Relaxed surfaces of VGaTi2O8 (Pc)

Miller indices refer to the conventional cell with roughly a = 18.0 Å, b = 5.5 Å, c = 4.8 Å, beta = 89.8°. A slab's termination, or an adsorbate's site, needn't be the most stable one. Unless it was free, the lattice is the bulk crystal's, which may come from another functional.

A (010) slab (8 Ga, 64 O, 16 Ti and 8 V atoms), relaxed in r2SCAN+rVV10:
96
Lattice="4.8229 0 0 -0.0575 17.9728 0 0 0 24.4924" pbc="T T F"
O 0.84 0.309 6.587
O 0.493 4.835 6.553
O 2.74 3.454 7.19
O 2.143 8.137 7.182
O 4.387 10.067 7.288
O 2.957 16.734 7.281
O 2.497 12.369 7.367
O 0.02 14.443 7.363
V 1.357 4.296 7.756
V 1.631 17.755 7.809
Ti 0.831 8.979 8.039
Ti 1.284 13.396 8.217
Ga 3.05 7.133 8.416
Ti 3.456 11.167 8.403
Ti 3.899 15.591 8.381
Ga 3.511 2.525 8.588
O 2.312 1.136 8.735
O -0.018 7.475 8.742
O 0.415 3.093 8.76
O 1.969 5.661 8.753
O 0.557 16.753 8.848
O 1.907 10.191 8.949
O 0.146 12.182 8.992
O 2.285 14.736 8.989
O 2.442 7.786 10.094
O 4.344 9.988 10.053
O 2.579 12.297 10.092
O 4.625 14.638 10.089
O 4.519 1.08 10.21
O 2.75 3.282 10.155
O 2.947 16.831 10.193
O 4.288 5.443 10.251
Ga 0.99 6.584 10.371
Ga 1.186 2.252 10.482
Ti 1.033 11.085 10.525
Ti 1.285 15.742 10.546
Ti 3.573 13.412 11.201
V 3.663 0.047 11.256
V 3.512 4.444 11.341
Ti 3.461 8.79 11.314
O 2.169 0.981 11.593
O 0.207 3.371 11.65
O 1.941 5.376 11.596
O 0.172 7.791 11.628
O 0.405 16.959 11.628
O 1.883 9.947 11.682
O 0.294 12.403 11.676
O 2.077 14.529 11.673
O 2.618 3.371 12.843
O 4.295 9.947 12.81
O 2.705 12.403 12.816
O 4.489 14.529 12.819
O 4.58 0.981 12.899
O 4.353 5.376 12.897
O 2.584 7.791 12.864
O 2.817 16.959 12.865
V 1.252 0.047 13.236
V 1.101 4.444 13.152
Ti 1.049 8.79 13.179
Ti 1.162 13.412 13.291
Ti 3.696 15.742 13.947
Ga 3.597 2.252 14.01
Ti 3.445 11.085 13.968
Ga 3.401 6.584 14.122
O 1.876 5.443 14.242
O 2.107 1.08 14.282
O 0.339 3.282 14.337
O 0.536 16.831 14.299
O 0.031 7.786 14.398
O 1.933 9.988 14.44
O 0.168 12.297 14.4
O 2.214 14.638 14.404
O 4.318 10.191 15.543
O 2.557 12.182 15.5
O 4.696 14.736 15.503
O 2.969 16.753 15.644
O 2.826 3.093 15.733
O 4.381 5.661 15.74
O 4.724 1.136 15.757
O 2.393 7.475 15.75
Ga 1.099 2.525 15.905
Ga 0.639 7.133 16.076
Ti 1.045 11.167 16.09
Ti 1.488 15.591 16.111
Ti 3.695 13.396 16.276
Ti 3.242 8.979 16.454
V 3.769 4.296 16.737
V 4.043 17.755 16.683
O 0.086 12.369 17.126
O 2.432 14.443 17.13
O 1.976 10.067 17.204
O 0.546 16.734 17.212
O 0.328 3.454 17.302
O 4.554 8.137 17.31
O 3.251 0.309 17.905
O 2.904 4.835 17.939

A (010) slab (12 Ga, 96 O, 24 Ti and 12 V atoms), relaxed in r2SCAN+rVV10 with the first 72 atoms held:
144
Lattice="4.8229 0 0 -0.0575 17.9728 0 0 0 29.9736" pbc="T T F"
V 3.633 0.022 11.26
V 3.601 4.397 11.287
Ti 3.605 8.768 11.291
Ti 3.608 13.366 11.271
O 2.114 0.958 11.617
O 2.072 5.346 11.599
O 2.022 9.924 11.602
O 0.389 12.414 11.614
O 2.025 14.513 11.614
O 0.321 16.954 11.597
O 0.317 3.376 11.661
O 0.371 7.826 11.652
O 2.729 3.376 12.831
O 2.783 7.826 12.84
O 4.526 0.958 12.875
O 4.484 5.346 12.894
O 4.434 9.924 12.89
O 2.8 12.414 12.878
O 4.436 14.513 12.879
O 2.732 16.954 12.895
V 1.222 0.022 13.232
V 1.19 4.397 13.206
Ti 1.193 8.768 13.201
Ti 1.196 13.366 13.221
Ga 3.646 2.253 14.024
Ti 3.609 11.07 14.021
Ti 3.588 15.662 13.982
Ga 3.614 6.637 14.057
O 2.001 1.114 14.303
O 0.483 3.215 14.338
O 1.972 5.497 14.267
O 0.37 12.223 14.35
O 0.435 16.814 14.289
O 0.408 7.609 14.382
O 2.005 10.117 14.35
O 2.013 14.713 14.364
O 2.894 3.215 15.636
O 2.819 7.609 15.591
O 4.417 10.117 15.624
O 2.782 12.223 15.624
O 4.424 14.713 15.609
O 4.412 1.114 15.671
O 4.383 5.497 15.707
O 2.846 16.814 15.684
Ga 1.234 2.253 15.95
Ga 1.203 6.637 15.917
Ti 1.198 11.07 15.952
Ti 1.176 15.662 15.992
V 3.633 0.022 16.742
V 3.601 4.397 16.768
Ti 3.605 8.768 16.772
Ti 3.608 13.366 16.752
O 2.114 0.958 17.099
O 0.317 3.376 17.142
O 2.072 5.346 17.08
O 0.371 7.826 17.133
O 2.022 9.924 17.083
O 0.389 12.414 17.095
O 2.025 14.513 17.095
O 0.321 16.954 17.078
O 2.729 3.376 18.312
O 2.783 7.826 18.322
O 4.526 0.958 18.356
O 4.484 5.346 18.375
O 4.434 9.924 18.372
O 2.8 12.414 18.359
O 4.436 14.513 18.36
O 2.732 16.954 18.377
V 1.222 0.022 18.713
V 1.19 4.397 18.687
Ti 1.193 8.768 18.683
Ti 1.196 13.366 18.703
O 0.793 0.337 6.618
O 0.601 4.791 6.558
O 2.804 3.36 7.221
O 2.259 8.105 7.181
O 4.498 10.053 7.276
O 2.61 12.352 7.315
O -0.039 14.457 7.292
O 2.911 16.733 7.29
V 1.446 4.252 7.774
V 1.585 17.748 7.826
Ti 0.943 8.956 8.024
Ti 1.303 13.395 8.03
Ga 3.172 7.094 8.41
Ti 3.567 11.172 8.373
Ti 3.852 15.558 8.368
Ga 3.574 2.421 8.62
O 2.084 5.627 8.746
O 0.102 7.463 8.748
O 2.259 1.112 8.783
O 0.459 3.081 8.777
O 0.501 16.731 8.832
O 2.027 10.182 8.909
O 0.289 12.195 8.918
O 2.209 14.696 8.927
O 4.478 9.989 10.04
O 2.59 7.752 10.094
O 2.749 12.245 10.116
O 4.531 14.65 10.098
O 4.465 1.084 10.19
O 2.812 3.249 10.153
O 2.879 16.823 10.204
O 4.408 5.436 10.25
Ga 1.127 6.554 10.402
Ga 1.208 2.215 10.464
Ti 1.174 11.065 10.487
Ti 1.219 15.711 10.519
Ga 3.62 2.215 19.51
Ti 3.586 11.065 19.486
Ti 3.63 15.711 19.454
Ga 3.538 6.554 19.572
O 1.996 5.436 19.723
O 2.054 1.084 19.783
O 0.4 3.249 19.82
O 0.467 16.823 19.769
O 0.178 7.752 19.88
O 2.067 9.989 19.934
O 0.338 12.245 19.858
O 2.12 14.65 19.876
O 4.62 14.696 21.046
O 4.439 10.182 21.064
O 2.7 12.195 21.056
O 2.912 16.731 21.141
O 4.671 1.112 21.191
O 2.871 3.081 21.197
O 4.496 5.627 21.227
O 2.514 7.463 21.226
Ga 1.163 2.421 21.354
Ga 0.76 7.094 21.563
Ti 1.155 11.172 21.6
Ti 1.441 15.558 21.606
Ti 3.354 8.956 21.95
Ti 3.714 13.395 21.943
V 3.996 17.748 22.148
V 3.857 4.252 22.2
O 2.087 10.053 22.698
O 0.199 12.352 22.659
O 2.372 14.457 22.681
O 0.499 16.733 22.684
O 0.393 3.36 22.753
O 4.671 8.105 22.792
O 3.204 0.337 23.356
O 3.012 4.791 23.416
